Relaxed crystal structures

Ca2AuP2 (P4/mbm), relaxed in r2SCAN:
{"group": "P4/mbm", "cell": {"a": 7.104, "c": 4.096}, "sites": [["Ca", "4h", 0.3157, 0.8157, 0.5], ["Au", "2a", 0, 0, 0], ["P", "4g", 0.1098, 0.6098, 0]]}

CaAuP (F-43m), relaxed in r2SCAN:
{"group": "F-43m", "cell": {"a": 6.418}, "sites": [["Ca", "4a", 0, 0, 0], ["Au", "4c", 0.25, 0.25, 0.25], ["P", "4b", 0.5, 0.5, 0.5]]}

AuSn2P2 (R-3m), relaxed in r2SCAN:
{"group": "R-3m", "cell": {"a": 3.953, "c": 25.281}, "sites": [["Au", "3a", 0, 0, 0], ["Sn", "6c", 0, 0, 0.2627], ["P", "6c", 0, 0, 0.4575]]}

Mg2AuP2 (R-3m), relaxed in r2SCAN:
{"group": "R-3m", "cell": {"a": 3.98, "c": 23.387}, "sites": [["Au", "3a", 0, 0, 0], ["Mg", "6c", 0, 0, 0.2609], ["P", "6c", 0, 0, 0.4558]]}

Mg4Au2P3 (R-3m), relaxed in r2SCAN:
{"group": "R-3m", "cell": {"a": 3.931, "c": 41.669}, "sites": [["P", "3a", 0, 0, 0], ["Mg", "6c", 0, 0, 0.3624], ["Au", "6c", 0, 0, 0.2626], ["Mg", "6c", 0, 0, 0.1119], ["P", "6c", 0, 0, 0.4754]]}

Au2Sn4P3 (R-3m), relaxed in r2SCAN:
{"group": "R-3m", "cell": {"a": 3.933, "c": 45.547}, "sites": [["P", "3a", 0, 0, 0], ["Sn", "6c", 0, 0, 0.3689], ["Au", "6c", 0, 0, 0.2597], ["Sn", "6c", 0, 0, 0.1133], ["P", "6c", 0, 0, 0.4764]]}
